Relaxed structures: P4/mmm NbRu(101) on Fm-3m InTe(100)

4 cells of NbRu(101) on 3 of InTe(100), with [010] along [001]; the film is strained by +2.0% and +1.9% in the plane and −2.5% along its normal. The learned potential PET-MAD placed the film on the substrate, for up to three pairs of terminations. DFT then relaxed up to 6 Å on each side of the interface, with the rest of the substrate held and the rest of the film rigid, and the same atoms of each slab alone.

The strained slab of P4/mmm NbRu(101) alone (24 Nb and 24 Ru atoms), relaxed in r2SCAN+rVV10:
48
Lattice="4.3823 4.3823 0 -8.7645 4.3823 0 0 0 25.6" pbc="T T F"
Nb 0.751 1.896 7.258
Nb -4.725 2.99 7.258
Nb 2.942 4.087 7.258
Nb -2.534 5.18 7.257
Ru -2.025 2.483 7.465
Ru 0.167 4.673 7.464
Ru -5.311 5.769 7.464
Ru -3.121 7.961 7.464
Ru -0.397 0.848 9.36
Ru 1.794 3.038 9.36
Ru -3.684 4.135 9.36
Ru -1.494 6.325 9.359
Nb -0.881 3.536 9.533
Nb -6.358 4.63 9.531
Nb 1.31 5.727 9.533
Nb -4.167 6.822 9.531
Nb 1.096 1.525 11.605
Nb -4.382 2.622 11.605
Nb 3.288 3.717 11.606
Nb -2.191 4.813 11.605
Ru -1.601 2.037 11.848
Ru 0.591 4.227 11.849
Ru -4.889 5.324 11.847
Ru -2.697 7.514 11.848
Ru 0.066 0.367 13.907
Ru 2.257 2.558 13.907
Nb -0.482 3.106 13.907
Ru -3.221 3.653 13.907
Nb -5.96 4.201 13.907
Nb 1.709 5.297 13.907
Ru -1.03 5.845 13.907
Nb -3.769 6.392 13.907
Nb 1.205 1.427 16.126
Nb -4.273 2.522 16.126
Nb 3.396 3.618 16.126
Nb -2.082 4.713 16.126
Ru -1.524 1.964 16.17
Ru 0.667 4.155 16.17
Ru -4.811 5.251 16.17
Ru -2.619 7.442 16.17
Ru 0.125 0.308 18.146
Ru 2.316 2.499 18.146
Ru -3.162 3.595 18.146
Ru -0.97 5.786 18.146
Nb -0.431 3.081 18.348
Nb -5.909 4.176 18.348
Nb 1.76 5.272 18.348
Nb -3.718 6.367 18.348
